Relaxed structures from a DFT study of self-trapped holes (a peroxide at charge +2) in amorphous Ga-Zn oxide (Ga:Zn = 1:1)

They can include metastable forms and reference structures, such as a clean host or a free molecule. Learned potentials proposed many of the starting structures, and made any amorphous part.

A periodic cell (Ga36O90Zn36, charge +2), relaxed in r2SCAN:
162
Lattice="12.7133 0 0 0 12.7133 0 0 0 12.7133" pbc="T T T"
O 2.753 1.467 0.045
Zn 3.665 8.974 0.029
Zn 2.632 12.063 0.089
O 9.745 3.624 0.342
Ga 6.9 9.408 0.273
Ga 4.497 6.029 0.431
O 12.517 9.045 0.622
O 5.203 9.944 0.596
O 0.324 6.416 0.73
O 8.068 10.758 0.652
Ga 1.306 2.317 0.843
O 3.012 4.953 0.834
Zn 4.55 1.732 0.858
O 5.697 0.057 1.056
O 7.291 2.454 1.137
O 7.476 7.875 1.149
Zn 12.262 12.335 1.086
O 10.741 11.185 1.209
Ga 7.514 0.53 1.26
Ga 6.358 4.003 1.475
O 12.691 1.353 1.579
Zn 9.313 8.05 1.587
O 2.957 8.057 1.604
Zn 1.115 7.908 1.725
Zn 9.603 4.744 1.853
Ga 4.992 11.207 1.932
O 3.158 11.431 1.867
O 10.332 6.496 2.056
O 4.815 3.184 2.173
O 5.087 6.29 2.199
Ga 11.714 9.812 2.198
Zn 9.072 11.125 2.351
O 1.764 3.054 2.463
O 7.547 4.874 2.605
Zn 6.908 6.79 2.62
Ga 3.108 4.254 2.718
O 0.147 11.147 2.664
O 8.182 0.018 2.863
O 9.925 9.403 2.915
Ga 3.758 7.296 3.055
O 12.548 8.26 3.222
Ga 1.852 11.294 3.235
O 6.116 10.734 3.284
Zn 0.687 1.543 3.461
O 9.849 3.798 3.545
Ga 11.472 6.729 3.467
O 2.685 5.878 3.561
O 12.416 5.19 3.8
Ga 5.153 2.415 3.91
O 4.952 0.644 4.015
O 1.846 0.175 4.101
Ga 8.122 3.836 4.112
Zn 6.681 12.419 4.118
O 2.094 9.732 4.219
O 7.565 7.595 4.342
O 4.526 8.371 4.293
O 3.791 3.507 4.449
Zn 6.309 9.188 4.357
O 6.877 2.582 4.512
Ga 11.434 3.791 4.474
Zn 9.366 8.558 4.605
O 12.08 2.126 4.731
Zn 1.318 5.567 4.848
Zn 0.568 8.82 5.021
O 10.724 7.266 5.074
Zn 3.397 0.238 5.184
Ga 3.546 9.605 5.296
O 8.134 4.887 5.651
Ga 7.431 6.579 5.904
O 3.99 11.255 5.869
O 9.403 9.84 6.033
Zn 11.01 1.325 6.128
O 9.295 2.319 6.113
Ga 3.054 3.32 6.116
O 0.891 7.083 6.081
O 7.112 12.434 6.066
Zn 7.499 1.631 6.214
O 1.481 4.182 6.171
O 11.174 4.508 6.27
O 6.317 9.511 6.274
Zn 11.168 10.29 6.438
O 0.242 10.018 6.524
Zn 11.55 6.456 6.574
O 3.098 1.552 6.655
Ga 9.437 4.031 6.729
O 5.689 6.583 6.658
Zn 5.64 11.322 6.819
O 3.493 8.558 6.899
Zn 8.455 11.358 6.885
O 10.441 12.219 6.96
O 4.428 3.82 7.271
Ga 5.342 8.362 7.281
Zn 0.072 3.648 7.351
O 8.433 7.024 7.352
Ga 2.16 7.366 7.395
O 11.826 2.045 7.748
Zn 8.941 8.768 7.765
O 6.854 2.288 7.929
Ga 4.917 5.432 7.901
Zn 4.982 2.172 8.098
Zn 1.09 10.319 8.224
Zn 2.299 0.964 8.262
O 3.173 6.086 8.348
O 10.992 12.295 8.336
O 9.012 4.235 8.498
O 11.547 6.33 8.52
O 10.823 9.159 8.536
O 8.279 10.386 8.584
O 1.226 8.272 8.72
O 5.252 10.932 8.696
Zn 7.779 5.908 8.822
O 2.166 11.774 8.809
O 5.985 8.423 8.97
O 1.013 3.92 9.072
Ga 10.905 1.54 9.226
Ga 8.064 2.747 9.183
Ga 12.106 7.953 9.159
O 4.173 0.938 9.253
O 5.967 5.505 9.434
Ga 10.876 10.766 9.445
Ga 3.884 11.776 9.522
O 9.107 1.238 9.575
Ga 2.515 4.803 9.592
Ga 6.743 10.139 9.619
Ga 10.566 5.321 9.829
O 12.658 10.707 9.988
O 1.783 1.522 10.128
O 11.146 3.514 10.13
O 9.035 6.344 10.153
O 3.794 3.666 10.263
Ga 0.326 2.769 10.365
Zn 5.663 7.319 10.463
Zn 0.707 12.511 10.495
O 12.025 1.164 10.612
Zn 1.929 7.748 10.601
O 6.967 11.768 10.653
O 7.564 3.302 10.841
Ga 8.59 12.566 10.774
Ga 3.507 1.858 10.854
O 12.511 8.207 10.93
O 9.928 11.325 10.863
Zn 5.662 3.876 10.973
O 1.958 5.907 10.956
O 7.138 8.891 11.181
Zn 8.685 7.723 11.299
O 3.884 11.919 11.342
O 11.321 5.788 11.49
O 2.263 9.354 11.504
O 5.184 1.899 11.711
Ga 0.511 9.912 11.739
Zn 5.646 12.655 11.686
O 4.447 7.315 11.875
Zn 11.322 3.98 12.145
O 0.627 3.542 12.211
Ga 8.393 2.662 12.343
O 0.784 11.697 12.33
O 8.514 0.792 12.379
Ga 11.717 7.345 12.413
O 10.059 8.355 12.463
Zn 9.792 10.341 12.487
Ga 1.447 5.271 12.601
O 5.869 4.862 12.663

A periodic cell (Ga36O90Zn36, charge +2), relaxed in HSE06:
162
Lattice="12.7133 0 0 0 12.7133 0 0 0 12.7133" pbc="T T T"
O 2.746 1.474 0.046
Zn 3.674 8.95 0.043
Zn 2.638 12.07 0.09
O 9.736 3.63 0.329
Ga 6.906 9.376 0.258
Ga 4.496 6.023 0.439
O 12.524 9.053 0.614
O 5.218 9.934 0.588
O 8.087 10.702 0.641
O 0.33 6.423 0.721
Ga 1.304 2.321 0.845
O 3.007 4.959 0.842
Zn 4.544 1.729 0.857
O 5.703 0.056 1.054
O 7.29 2.47 1.131
O 7.49 7.847 1.134
Zn 12.266 12.335 1.086
O 10.749 11.18 1.201
Ga 7.504 0.566 1.272
Ga 6.351 4.008 1.485
O 12.693 1.356 1.575
Zn 9.326 8.048 1.579
O 2.956 8.051 1.623
Zn 1.112 7.911 1.722
Zn 9.598 4.729 1.861
Ga 5.003 11.196 1.915
O 3.17 11.425 1.865
O 10.317 6.484 2.082
O 4.816 3.181 2.177
O 5.091 6.288 2.201
Ga 11.717 9.812 2.192
Zn 9.074 11.127 2.32
O 1.767 3.053 2.46
O 7.542 4.865 2.613
Zn 6.917 6.785 2.619
Ga 3.107 4.246 2.719
O 0.155 11.14 2.656
O 8.175 0.013 2.849
O 9.934 9.402 2.907
Ga 3.76 7.281 3.06
O 12.543 8.258 3.217
Ga 1.857 11.29 3.227
O 6.107 10.724 3.277
Zn 0.678 1.536 3.459
Ga 11.468 6.733 3.471
O 9.842 3.788 3.554
O 2.696 5.863 3.57
O 12.404 5.194 3.815
Ga 5.158 2.42 3.914
O 4.957 0.655 4.016
O 1.846 0.168 4.092
Ga 8.119 3.843 4.122
Zn 6.673 12.405 4.111
O 2.093 9.738 4.219
O 7.562 7.597 4.349
O 4.513 8.364 4.294
O 3.794 3.501 4.449
Zn 6.292 9.183 4.363
O 6.874 2.595 4.518
Ga 11.425 3.791 4.478
Zn 9.374 8.559 4.6
O 12.072 2.13 4.727
Zn 1.318 5.554 4.849
Zn 0.574 8.816 5.018
O 10.736 7.276 5.078
Zn 3.396 0.24 5.175
Ga 3.542 9.603 5.292
O 8.136 4.9 5.651
Ga 7.423 6.587 5.91
O 3.987 11.252 5.853
O 9.414 9.84 6.028
Zn 11.008 1.335 6.131
O 9.292 2.321 6.103
Ga 3.067 3.324 6.116
O 0.9 7.075 6.082
O 7.115 12.422 6.054
Zn 7.503 1.618 6.207
O 1.487 4.166 6.171
O 11.166 4.504 6.274
O 6.298 9.508 6.276
Zn 11.171 10.327 6.437
O 0.238 10.011 6.521
Zn 11.565 6.447 6.567
O 3.122 1.559 6.659
Ga 9.428 4.027 6.725
O 5.684 6.589 6.667
Zn 5.63 11.321 6.814
O 3.484 8.557 6.89
Zn 8.448 11.34 6.879
O 10.448 12.222 6.983
O 4.43 3.834 7.275
Ga 5.329 8.364 7.284
Zn 0.077 3.642 7.356
O 8.402 7.037 7.365
Ga 2.161 7.367 7.394
O 11.82 2.046 7.756
Zn 8.963 8.773 7.76
O 6.848 2.236 7.932
Ga 4.914 5.442 7.908
Zn 4.973 2.163 8.071
Zn 1.1 10.327 8.211
Zn 2.303 0.96 8.26
O 3.166 6.085 8.347
O 10.959 12.306 8.337
O 8.981 4.207 8.481
O 11.546 6.354 8.522
O 10.83 9.178 8.547
O 8.257 10.375 8.574
O 1.228 8.276 8.714
O 5.263 10.982 8.699
Zn 7.796 5.883 8.828
O 2.178 11.778 8.796
O 5.906 8.462 8.986
O 1.016 3.927 9.081
Ga 10.899 1.568 9.239
Ga 8.046 2.729 9.178
Ga 12.112 7.975 9.153
O 4.162 0.954 9.258
O 5.967 5.522 9.431
Ga 10.893 10.783 9.449
Ga 3.884 11.793 9.522
O 9.111 1.248 9.602
Ga 2.514 4.81 9.6
Ga 6.731 10.143 9.611
Ga 10.597 5.342 9.839
O 12.668 10.719 9.988
O 1.78 1.527 10.13
O 11.152 3.532 10.123
O 9.05 6.317 10.161
O 3.785 3.673 10.272
Ga 0.334 2.778 10.37
Zn 5.668 7.322 10.469
Zn 0.697 12.527 10.505
O 12.024 1.188 10.613
Zn 1.925 7.756 10.592
O 6.977 11.756 10.667
O 7.55 3.287 10.834
Ga 8.592 12.562 10.787
Ga 3.502 1.864 10.852
O 12.518 8.221 10.92
O 9.929 11.325 10.857
Zn 5.653 3.87 10.987
O 1.963 5.913 10.96
O 7.14 8.858 11.168
Zn 8.692 7.695 11.313
O 3.883 11.927 11.337
O 11.348 5.795 11.491
O 2.269 9.347 11.52
O 5.173 1.899 11.713
Ga 0.529 9.919 11.74
Zn 5.646 12.655 11.681
O 4.45 7.302 11.886
Zn 11.318 3.986 12.139
O 0.629 3.547 12.215
Ga 8.387 2.666 12.334
O 0.791 11.7 12.328
O 8.498 0.796 12.385
Ga 11.738 7.356 12.402
O 10.076 8.339 12.459
Zn 9.807 10.329 12.476
Ga 1.45 5.275 12.6
O 5.862 4.856 12.674

A periodic cell (Ga36O90Zn36, charge +1, net moment 1 μB), relaxed in r2SCAN:
162
Lattice="12.7133 0 0 0 12.7133 0 0 0 12.7133" pbc="T T T"
O 2.8 1.485 0.085
Zn 3.698 8.943 0.067
Zn 2.621 12.097 0.123
Ga 6.94 9.465 0.31
O 9.723 3.624 0.376
Ga 4.559 5.981 0.443
O 5.219 9.954 0.589
O 12.529 9.075 0.695
O 8.028 10.914 0.741
Ga 1.33 2.357 0.811
O 3.034 4.973 0.83
O 0.401 6.447 0.779
Zn 4.637 1.74 0.863
O 5.682 0.018 1.03
Ga 7.564 0.245 1.146
O 7.259 2.349 1.098
Zn 12.295 12.348 1.114
O 7.475 8.014 1.319
O 10.742 11.237 1.297
O 0.007 1.38 1.545
Ga 6.441 3.938 1.477
Zn 9.326 8.133 1.627
O 2.966 8.173 1.696
Zn 9.582 4.823 1.831
Zn 1.136 7.929 1.81
Ga 4.968 11.196 1.936
O 3.141 11.434 1.895
O 10.367 6.57 2.042
O 4.838 3.211 2.174
O 5.121 6.333 2.199
Ga 11.733 9.846 2.267
O 1.787 3.092 2.436
O 7.577 4.846 2.63
Zn 9.209 11.228 2.581
Ga 3.132 4.278 2.716
Zn 6.952 6.769 2.679
O 0.172 11.186 2.676
O 8.156 0.048 2.867
O 9.949 9.447 3.007
Ga 3.797 7.321 3.067
O 12.544 8.322 3.288
O 6.056 10.752 3.323
Ga 1.86 11.307 3.282
Zn 0.749 1.604 3.413
O 9.907 3.884 3.507
Ga 11.464 6.799 3.495
O 2.73 5.901 3.57
O 12.487 5.31 3.77
Ga 5.152 2.437 3.907
O 4.91 0.669 4.034
O 1.823 0.204 4.116
Zn 6.648 12.46 4.097
Ga 8.208 3.755 4.169
O 4.521 8.397 4.337
O 2.016 9.764 4.317
Ga 11.49 3.933 4.419
O 7.586 7.639 4.401
Zn 6.31 9.195 4.364
O 6.864 2.578 4.511
O 3.788 3.52 4.454
O 12.211 2.313 4.665
Zn 9.443 8.619 4.734
Zn 1.366 5.625 4.872
O 10.723 7.234 5.128
Zn 0.457 8.886 5.142
O 10.663 12.253 5.06
Zn 3.359 0.298 5.21
Ga 3.506 9.606 5.329
O 8.161 4.907 5.647
Zn 10.888 1.325 5.654
O 9.216 2.413 5.838
Ga 7.46 6.584 5.937
O 3.885 11.281 5.886
Ga 3.066 3.347 6.133
O 0.906 7.108 6.124
O 7.046 12.4 6.066
Zn 7.487 1.589 6.21
O 1.488 4.203 6.158
O 9.495 9.827 6.205
O 11.199 4.534 6.25
O 6.301 9.598 6.308
Zn 11.144 10.947 6.365
Zn 11.616 6.464 6.64
O 3.03 1.585 6.683
Ga 9.474 4.021 6.709
O 5.705 6.617 6.705
O 12.708 9.937 6.674
Zn 8.028 10.918 6.799
O 3.505 8.567 6.927
Zn 5.484 11.435 6.858
Zn 0.034 3.446 7.182
O 4.471 3.825 7.272
Ga 5.356 8.393 7.318
O 11.577 1.926 7.435
O 8.416 7.017 7.412
Ga 2.172 7.378 7.442
O 6.883 2.234 7.937
Ga 4.922 5.444 7.933
Zn 9.121 8.694 7.884
O 10.852 11.891 8.115
Zn 5.015 2.2 8.163
Zn 1.01 10.334 8.24
Zn 2.258 1.05 8.327
O 3.155 6.045 8.347
O 9.02 4.167 8.462
O 11.649 6.299 8.594
O 8.168 10.255 8.617
O 5.197 10.983 8.718
Ga 10.9 0.915 8.77
Zn 7.829 5.808 8.837
O 1.266 8.283 8.779
O 2.093 11.816 8.811
O 1.017 3.747 8.915
O 10.682 8.926 9.016
O 5.819 8.457 9.061
Ga 8.162 2.659 9.166
O 4.116 0.97 9.264
Ga 12.182 7.914 9.287
O 9.127 1.086 9.415
Ga 2.439 4.725 9.539
O 5.992 5.486 9.461
Ga 10.879 10.682 9.482
Ga 3.808 11.8 9.532
Ga 6.67 10.112 9.665
Ga 10.645 5.39 9.944
O 12.667 10.638 10.041
O 11.965 1.065 10.244
O 1.727 1.534 10.23
Ga 0.152 2.727 10.235
O 3.78 3.67 10.248
O 9.048 6.319 10.176
O 11.201 3.641 10.256
Zn 5.712 7.267 10.518
Zn 0.692 12.481 10.491
Zn 2.015 7.714 10.665
O 6.941 11.732 10.69
Ga 8.579 12.532 10.692
O 7.611 3.202 10.817
Ga 3.464 1.89 10.893
O 1.878 5.846 10.894
O 9.913 11.307 10.878
Zn 5.707 3.834 10.961
O 12.638 8.142 11.05
Zn 8.835 7.836 11.188
O 7.167 8.87 11.235
O 3.839 11.941 11.347
O 2.317 9.352 11.536
O 5.181 1.91 11.683
O 11.229 5.871 11.67
Zn 5.607 12.669 11.65
Ga 0.556 9.888 11.773
O 4.428 7.267 11.89
O 0.622 3.559 12.22
Zn 11.337 4.015 12.231
O 8.559 0.743 12.316
O 0.782 11.7 12.34
Ga 8.409 2.606 12.369
Ga 11.736 7.402 12.539
O 10.062 8.468 12.505
Ga 1.453 5.272 12.595
Zn 9.777 10.46 12.564
O 5.927 4.824 12.669

A periodic cell (Ga36O90Zn36, charge +1, net moment 1 μB), relaxed in HSE06:
162
Lattice="12.7133 0 0 0 12.7133 0 0 0 12.7133" pbc="T T T"
O 2.774 1.486 0.072
Zn 3.703 8.931 0.084
Zn 2.625 12.091 0.121
Ga 6.941 9.398 0.298
O 9.729 3.639 0.358
Ga 4.551 5.986 0.453
O 5.239 9.942 0.585
O 12.531 9.084 0.683
O 8.065 10.786 0.714
Ga 1.317 2.362 0.811
O 3.034 4.975 0.842
O 0.41 6.458 0.775
Zn 4.58 1.74 0.863
O 5.691 0.045 1.042
O 7.294 2.406 1.098
Zn 12.286 12.353 1.108
Ga 7.525 0.459 1.208
O 7.483 7.922 1.268
O 10.746 11.226 1.268
O 12.709 1.389 1.541
Ga 6.419 3.963 1.493
Zn 9.329 8.111 1.615
O 2.968 8.15 1.707
Zn 9.58 4.801 1.847
Zn 1.13 7.948 1.808
Ga 4.997 11.192 1.917
O 3.168 11.432 1.89
O 10.35 6.547 2.073
O 4.843 3.197 2.179
O 5.118 6.315 2.212
Ga 11.72 9.858 2.254
O 1.802 3.079 2.431
Zn 9.123 11.183 2.44
O 7.57 4.836 2.642
O 0.185 11.178 2.648
Ga 3.13 4.271 2.721
Zn 6.953 6.76 2.69
O 8.138 0.039 2.855
O 9.94 9.437 2.98
Ga 3.794 7.302 3.076
O 12.532 8.332 3.281
O 6.067 10.734 3.309
Ga 1.866 11.306 3.261
Zn 0.738 1.601 3.411
O 9.897 3.859 3.52
Ga 11.46 6.811 3.498
O 2.737 5.883 3.585
O 12.473 5.32 3.787
Ga 5.157 2.435 3.915
O 4.916 0.674 4.038
O 1.826 0.198 4.097
Zn 6.637 12.432 4.104
Ga 8.198 3.763 4.176
O 4.507 8.39 4.336
O 2.022 9.769 4.298
Ga 11.481 3.938 4.422
O 7.575 7.636 4.411
Zn 6.29 9.187 4.378
O 6.867 2.578 4.51
O 3.797 3.515 4.455
O 12.222 2.334 4.668
Zn 9.45 8.631 4.719
Zn 1.36 5.618 4.877
O 10.728 7.248 5.131
Zn 0.468 8.895 5.134
O 10.718 12.267 5.055
Zn 3.352 0.297 5.199
Ga 3.499 9.605 5.319
O 8.156 4.912 5.648
Zn 10.911 1.359 5.686
O 9.217 2.402 5.858
Ga 7.455 6.588 5.947
O 3.884 11.277 5.867
Ga 3.08 3.355 6.133
O 0.912 7.109 6.125
O 7.047 12.383 6.06
Zn 7.492 1.569 6.205
O 1.5 4.196 6.162
O 9.486 9.828 6.197
O 11.185 4.532 6.256
O 6.284 9.595 6.315
Zn 11.135 10.925 6.405
Zn 11.623 6.462 6.632
O 3.071 1.594 6.687
Ga 9.462 4.015 6.706
O 5.702 6.625 6.716
O 0.03 9.966 6.657
Zn 8.013 10.894 6.805
O 3.495 8.567 6.912
Zn 5.471 11.432 6.855
Zn 0.035 3.463 7.191
O 4.474 3.845 7.274
Ga 5.339 8.396 7.323
O 8.397 7.017 7.424
Ga 2.172 7.381 7.44
O 11.6 1.926 7.468
O 6.867 2.174 7.937
Ga 4.919 5.458 7.945
Zn 9.13 8.691 7.878
Zn 4.996 2.192 8.129
O 10.842 11.91 8.129
Zn 1.025 10.344 8.236
Zn 2.269 1.039 8.32
O 3.15 6.05 8.348
O 8.979 4.131 8.443
O 11.657 6.322 8.593
O 8.149 10.229 8.618
O 5.209 11.027 8.723
Ga 10.891 0.926 8.795
Zn 7.846 5.784 8.847
O 1.276 8.289 8.775
O 2.11 11.821 8.815
O 1.017 3.77 8.927
O 10.713 8.956 8.974
O 5.738 8.493 9.073
Ga 8.134 2.631 9.155
O 4.111 0.984 9.275
Ga 12.193 7.937 9.276
O 9.125 1.087 9.455
O 5.992 5.507 9.463
Ga 10.891 10.697 9.485
Ga 3.816 11.817 9.543
Ga 2.44 4.739 9.551
Ga 6.656 10.111 9.661
Ga 10.687 5.408 9.95
O 12.676 10.649 10.04
O 1.724 1.547 10.217
Ga 0.155 2.734 10.226
O 11.213 3.654 10.249
O 9.075 6.29 10.178
O 11.964 1.079 10.258
O 3.774 3.678 10.253
Zn 5.717 7.282 10.525
Zn 0.69 12.495 10.497
Zn 2.017 7.729 10.658
O 6.947 11.714 10.705
Ga 8.576 12.521 10.729
O 7.591 3.198 10.801
Ga 3.459 1.898 10.888
O 1.897 5.858 10.909
O 9.922 11.312 10.876
Zn 5.691 3.838 10.976
O 12.645 8.161 11.036
Zn 8.817 7.777 11.226
O 7.152 8.811 11.217
O 3.852 11.944 11.352
O 2.319 9.353 11.557
O 5.165 1.913 11.7
O 11.273 5.875 11.662
Zn 5.618 12.668 11.665
Ga 0.567 9.9 11.774
O 4.429 7.263 11.903
O 0.629 3.571 12.229
Zn 11.351 4.024 12.224
O 8.524 0.765 12.335
Ga 8.425 2.636 12.332
O 0.787 11.707 12.335
Ga 11.764 7.411 12.523
O 10.081 8.425 12.496
Zn 9.795 10.411 12.535
Ga 1.46 5.28 12.601
O 5.915 4.826 12.681

A periodic cell (Ga36O90Zn36, charge +1, net moment 1 μB), relaxed in HSE06:
162
Lattice="12.7133 0 0 0 12.7133 0 0 0 12.7133" pbc="T T T"
O 2.909 1.528 0.106
Zn 3.664 8.975 0.053
Zn 2.659 12.178 0.122
Ga 6.906 9.351 0.267
O 9.673 3.565 0.426
Ga 4.45 6.05 0.401
O 5.222 9.879 0.629
O 8.037 10.755 0.605
O 12.542 9.095 0.685
Zn 4.969 1.795 0.843
Ga 1.403 2.358 0.799
O 2.975 5.007 0.82
O 0.369 6.446 0.777
O 5.785 12.646 1.015
O 7.045 2.519 1.082
Zn 12.361 12.323 1.092
Ga 7.675 12.509 1.133
O 7.529 7.96 1.285
O 10.758 11.295 1.362
O 0.091 1.351 1.509
Ga 6.357 4.15 1.474
O 2.973 8.115 1.665
Zn 9.351 8.223 1.699
Zn 9.574 4.834 1.838
Zn 1.143 7.895 1.799
Ga 4.962 11.171 1.921
O 3.145 11.419 1.879
O 5.122 6.347 2.149
O 10.316 6.591 2.115
O 4.808 3.311 2.195
Ga 11.785 9.82 2.272
O 1.762 3.127 2.429
O 7.558 4.926 2.647
Ga 3.127 4.276 2.709
Zn 6.941 6.83 2.694
O 0.176 11.185 2.713
O 8.217 12.675 2.863
Zn 9.724 11.546 3.043
Ga 3.803 7.307 3.06
O 10.04 9.501 3.073
O 12.576 8.289 3.283
O 6.037 10.759 3.318
Ga 1.878 11.314 3.28
Zn 0.771 1.617 3.389
O 9.863 3.886 3.533
Ga 11.465 6.796 3.518
O 2.749 5.891 3.583
O 12.462 5.295 3.801
Ga 5.161 2.479 3.892
O 4.941 0.71 4.01
O 1.848 0.213 4.097
Ga 8.148 3.83 4.14
Zn 6.655 12.463 4.068
O 4.531 8.39 4.316
O 2.042 9.753 4.278
Ga 11.458 3.913 4.42
O 7.589 7.658 4.427
Zn 6.307 9.22 4.377
O 6.859 2.624 4.534
O 3.773 3.504 4.473
O 12.15 2.275 4.584
Zn 9.464 8.603 4.746
Zn 1.368 5.594 4.871
O 10.649 12.186 4.884
Zn 0.496 8.874 5.135
Zn 3.384 0.324 5.188
O 10.757 7.243 5.16
Ga 3.516 9.603 5.302
Zn 10.887 1.32 5.656
O 8.155 4.91 5.663
O 3.887 11.282 5.837
O 9.224 2.341 5.924
Ga 7.453 6.59 5.953
O 7.043 12.396 6.046
Ga 3.072 3.335 6.148
O 0.921 7.092 6.127
Zn 7.461 1.591 6.228
O 1.48 4.165 6.153
O 9.474 9.86 6.181
O 11.18 4.49 6.264
O 6.283 9.605 6.316
Zn 11.13 10.893 6.411
O 0.063 10.005 6.619
O 3.054 1.578 6.699
Ga 9.448 3.982 6.711
Zn 11.638 6.418 6.65
O 5.7 6.624 6.712
Zn 7.991 10.906 6.818
Zn 5.461 11.451 6.839
O 3.496 8.564 6.895
Zn 0.035 3.421 7.201
O 4.462 3.836 7.297
Ga 5.337 8.398 7.313
O 11.65 1.837 7.416
O 8.399 7.026 7.422
Ga 2.178 7.378 7.441
Ga 4.921 5.454 7.945
Zn 9.135 8.69 7.882
O 6.877 2.188 7.981
O 10.821 11.891 8.112
Zn 5.008 2.206 8.185
Zn 1.029 10.341 8.235
Zn 2.266 1.058 8.352
O 3.152 6.049 8.357
O 8.99 4.128 8.458
O 11.676 6.301 8.613
O 8.159 10.222 8.618
O 5.209 11.044 8.707
Ga 10.906 0.912 8.779
O 1.281 8.29 8.774
O 2.101 11.825 8.833
O 1.036 3.713 8.92
Zn 7.867 5.787 8.851
O 10.747 8.961 8.922
O 5.726 8.503 9.063
Ga 8.154 2.631 9.205
O 4.097 0.984 9.289
Ga 12.205 7.925 9.281
O 9.148 1.076 9.468
Ga 2.438 4.719 9.545
O 6.008 5.512 9.453
Ga 10.885 10.689 9.491
Ga 3.814 11.819 9.548
Ga 6.648 10.11 9.638
Ga 10.695 5.401 9.972
O 12.669 10.642 10.036
O 11.985 1.065 10.234
O 9.101 6.328 10.164
O 1.742 1.541 10.278
Ga 0.177 2.724 10.269
O 11.228 3.644 10.251
O 3.786 3.687 10.264
Zn 5.708 7.276 10.514
Zn 0.711 12.482 10.49
Zn 2.068 7.693 10.658
O 6.971 11.694 10.684
Ga 8.6 12.512 10.738
Ga 3.485 1.916 10.929
O 7.627 3.188 10.854
O 1.821 5.829 10.881
O 9.943 11.293 10.912
Zn 5.73 3.859 10.97
O 12.617 8.143 11.047
O 7.127 8.755 11.21
Zn 8.822 7.762 11.282
O 3.881 11.886 11.361
O 2.305 9.348 11.506
O 5.234 1.893 11.62
Zn 5.634 12.655 11.63
O 11.216 5.835 11.719
O 4.316 7.293 11.808
Ga 0.569 9.886 11.754
O 0.605 3.534 12.223
Zn 11.263 3.947 12.229
O 0.826 11.692 12.329
O 8.48 0.701 12.387
Ga 8.297 2.566 12.47
Ga 11.733 7.397 12.531
O 10.08 8.451 12.543
O 5.854 4.946 12.618
Ga 1.393 5.258 12.58
Zn 9.848 10.447 12.627
